Relaxed crystal structures

Mg4GeP4 (P-43m), relaxed in r2SCAN:
{"group": "P-43m", "cell": {"a": 5.813}, "sites": [["Ge", "1a", 0, 0, 0], ["Mg", "1b", 0.5, 0.5, 0.5], ["Mg", "3c", 0, 0.5, 0.5], ["P", "4e", 0.2433, 0.2433, 0.2433]]}

Li5GeP3 (Imm2), relaxed in r2SCAN:
{"group": "Imm2", "cell": {"a": 4.051, "b": 12.347, "c": 5.905}, "sites": [["Ge", "2a", 0, 0, 0], ["P", "2b", 0, 0.5, 0.2495], ["P", "4d", 0, 0.1581, 0.2071], ["Li", "2a", 0, 0, 0.4723], ["Li", "4d", 0, 0.3353, -0.0358], ["Li", "4d", 0, 0.3249, 0.4715]]}

Li3MgGeP3 (Cm), relaxed in r2SCAN:
{"group": "Cm", "cell": {"a": 13.589, "b": 3.994, "c": 6.04, "beta": 116.12}, "sites": [["Ge", "2a", 0, 0, 0], ["P", "2a", 0.4971, 0, 0.7583], ["P", "2a", 0.1623, 0, 0.3575], ["P", "2a", 0.8379, 0, 0.0425], ["Mg", "2a", 0.3466, 0, 0.3132], ["Li", "2a", 0.6472, 0, 0.6037], ["Li", "2a", 0.3141, 0, 0.7842], ["Li", "2a", 0.6714, 0, 0.1367]]}

Li3BeGeP3 (Cm), relaxed in r2SCAN:
{"group": "Cm", "cell": {"a": 13.28, "b": 3.829, "c": 5.708, "beta": 116.48}, "sites": [["Ge", "2a", 0, 0, 0], ["P", "2a", 0.4815, 0, 0.7274], ["P", "2a", 0.1771, 0, 0.3575], ["P", "2a", 0.858, 0, 0.1331], ["Be", "2a", 0.3402, 0, 0.3229], ["Li", "2a", 0.6289, 0, 0.559], ["Li", "2a", 0.3091, 0, 0.819], ["Li", "2a", 0.6742, 0, 0.1041]]}

Li3MgGeP3 (C2221), relaxed in r2SCAN:
{"group": "C222_1", "cell": {"a": 5.956, "b": 16.596, "c": 5.856}, "sites": [["Ge", "4b", 0, 0.077, 0.25], ["Mg", "4b", 0, 0.7626, 0.25], ["Li", "4b", 0, 0.2562, 0.25], ["Li", "4b", 0, 0.4164, 0.25], ["Li", "4b", 0, 0.5803, 0.25], ["P", "4a", 0.2272, 0, 0], ["P", "8c", 0.2398, 0.1629, 0.4658]]}

Li3MgGeP3 (C2221), no spin, relaxed in r2SCAN:
{"group": "C222_1", "cell": {"a": 5.922, "b": 17.233, "c": 5.767}, "sites": [["Ge", "4b", 0, 0.0856, 0.25], ["Mg", "4b", 0, 0.7504, 0.25], ["Li", "4b", 0, 0.9157, 0.25], ["Li", "4b", 0, 0.4112, 0.25], ["Li", "4b", 0, 0.578, 0.25], ["P", "4a", 0.2261, 0, 0], ["P", "8c", 0.2377, 0.1597, 0.479]]}

Li3MgGeP3 (Cc), relaxed in r2SCAN:
{"group": "Cc", "cell": {"a": 7.235, "b": 12.217, "c": 7.983, "beta": 123.67}, "sites": [["Ge", "4a", 0, 0.0036, 0], ["P", "4a", 0.7606, -0.0019, 0.6298], ["P", "4a", 0.1943, 0.1688, 0.0991], ["P", "4a", 0.2071, 0.8452, 0.1046], ["Mg", "4a", 0.9602, 0.3525, 0.9796], ["Li", "4a", 0.9631, 0.6521, 0.9851], ["Li", "4a", 0.4758, 0.324, 0.2308], ["Li", "4a", 0.4582, 0.681, 0.2392]]}

LiMg2GeP3 (Cc), relaxed in r2SCAN:
{"group": "Cc", "cell": {"a": 7.148, "b": 12.177, "c": 8.02, "beta": 124.3}, "sites": [["Ge", "4a", 0, 0.0004, 0], ["P", "4a", 0.7606, 0.0022, 0.6303], ["P", "4a", 0.2143, 0.1614, 0.1044], ["P", "4a", 0.2084, 0.8407, 0.1055], ["Mg", "4a", 0.9648, 0.3391, 0.9897], ["Mg", "4a", 0.9845, 0.6586, 0.9833], ["Li", "4a", 0.4781, 0.3257, 0.2379]]}

NaLiGeP2 (P2/m), relaxed in r2SCAN:
{"group": "P2/m", "cell": {"a": 7.155, "b": 3.857, "c": 7.126, "beta": 90.71}, "sites": [["Na", "1a", 0, 0, 0], ["Na", "1e", 0.5, 0.5, 0], ["Ge", "2m", 0.3325, 0, 0.6246], ["Li", "2n", 0.8356, 0.5, 0.6253], ["P", "2m", 0.3529, 0, 0.2939], ["P", "2n", 0.1709, 0.5, 0.7401]]}

Li2Zn3GeP4 (P-42m), relaxed in r2SCANh:
{"group": "P-42m", "cell": {"a": 5.586, "c": 5.557}, "sites": [["Ge", "1a", 0, 0, 0], ["Zn", "1d", 0.5, 0.5, 0], ["Zn", "2f", 0.5, 0, 0.5], ["Li", "2e", 0.5, 0, 0], ["P", "4n", 0.2466, 0.2466, 0.2516]]}

Li3MgGeP3 (Cc), relaxed in r2SCANh:
{"group": "Cc", "cell": {"a": 7.143, "b": 12.231, "c": 7.013, "beta": 107.67}, "sites": [["Ge", "4a", 0, 0.0775, 0], ["Mg", "4a", 0.0114, 0.4169, -0.03], ["Li", "4a", 0.0062, 0.7481, -0.018], ["P", "4a", 0.3471, 0.0779, 0.0912], ["P", "4a", 0.3884, 0.4244, 0.141], ["P", "4a", 0.3872, 0.7392, 0.0972], ["Li", "4a", 0.752, 0.4024, 0.228], ["Li", "4a", 0.7475, 0.7458, 0.2317]]}

Li3MgGeP3 (P21/m), no spin, relaxed in r2SCAN:
{"group": "P2_1/m", "cell": {"a": 10.338, "b": 4, "c": 7.184, "beta": 89.35}, "sites": [["Ge", "2e", 0.7286, 0.25, 0.7461], ["P", "2e", 0.8192, 0.25, 0.0465], ["P", "2e", 0.5034, 0.25, 0.7501], ["P", "2e", 0.1833, 0.25, 0.4092], ["Mg", "2e", 0.2478, 0.25, 0.756], ["Li", "2e", 0.0624, 0.25, 0.1085], ["Li", "2e", 0.4329, 0.25, 0.4206], ["Li", "2e", 0.5691, 0.25, 0.0796]]}

Li7AlGe2P6 (P1), relaxed in r2SCANh:
{"group": "P1", "cell": {"a": 7.042, "b": 6.991, "c": 7.892, "alpha": 106.49, "beta": 106.18, "gamma": 119.51}, "sites": [["Ge", "1a", 0, 0, 0], ["Ge", "1a", 0.0239, 0.0102, 0.5269], ["P", "1a", 0.7697, 0.7537, 0.6375], ["P", "1a", 0.7803, 0.7508, 0.1416], ["P", "1a", 0.0223, 0.3649, 0.1093], ["P", "1a", 0.059, 0.3669, 0.6146], ["P", "1a", 0.3931, 0.0898, 0.1229], ["P", "1a", 0.3957, 0.0618, 0.6328], ["Al", "1a", 0.6347, 0.3132, 0.9929], ["Li", "1a", 0.6465, 0.3269, 0.5077], ["Li", "1a", 0.3225, 0.6024, 0.9893], ["Li", "1a", 0.3253, 0.6118, 0.4966], ["Li", "1a", 0.1983, 0.8203, 0.2613], ["Li", "1a", 0.1587, 0.7815, 0.7483], ["Li", "1a", 0.7921, 0.1376, 0.2553], ["Li", "1a", 0.7999, 0.14, 0.7324]]}

Li2GeP2 (I-42d), relaxed in r2SCANh:
{"group": "I-42d", "cell": {"a": 6.332, "c": 9.302}, "sites": [["Ge", "4a", 0, 0, 0], ["Li", "8c", 0, 0, 0.3198], ["P", "8d", 0.193, 0.25, 0.125]]}

Na2Ge3P3 (C2/m), relaxed in r2SCANh:
{"group": "C2/m", "cell": {"a": 16.029, "b": 3.62, "c": 14.039, "beta": 108.51}, "sites": [["Ge", "4i", 0.8774, 0, 0.1497], ["Ge", "4i", 0.0083, 0, 0.0895], ["Ge", "4i", 0.5719, 0, 0.3157], ["P", "4i", 0.4165, 0, 0.2642], ["P", "4i", 0.5996, 0, 0.16], ["P", "4i", 0.1413, 0, 0.4067], ["Na", "4i", 0.3287, 0, 0.4209], ["Na", "4i", 0.2162, 0, 0.0958]]}

Li2Zn3GeP4 (I-42m), relaxed in r2SCAN:
{"group": "I-42m", "cell": {"a": 5.594, "c": 11.089}, "sites": [["Ge", "2a", 0, 0, 0], ["Zn", "2b", 0, 0, 0.5], ["Zn", "4d", 0, 0.5, 0.25], ["Li", "4c", 0, 0.5, 0], ["P", "8i", 0.2438, 0.2438, 0.127]]}

Li2Al2GeP4 (I222), relaxed in r2SCAN:
{"group": "I222", "cell": {"a": 5.613, "b": 5.575, "c": 10.914}, "sites": [["Ge", "2a", 0, 0, 0], ["Li", "2c", 0, 0, 0.5], ["Li", "2d", 0, 0.5, 0], ["Al", "4j", 0, 0.5, 0.2562], ["P", "8k", 0.2385, 0.2421, 0.127]]}

Li3CdGeP3 (Cc), relaxed in r2SCAN:
{"group": "Cc", "cell": {"a": 7.157, "b": 12.352, "c": 7.074, "beta": 108.51}, "sites": [["Ge", "4a", 0, 0.0768, 0], ["Cd", "4a", 0.0112, 0.4123, 0.9765], ["Li", "4a", 0.0025, 0.75, 0.9854], ["P", "4a", 0.3475, 0.0816, 0.0901], ["P", "4a", 0.3931, 0.4232, 0.141], ["P", "4a", 0.3799, 0.7326, 0.1039], ["Li", "4a", 0.7627, 0.4042, 0.2268], ["Li", "4a", 0.7442, 0.7468, 0.2372]]}
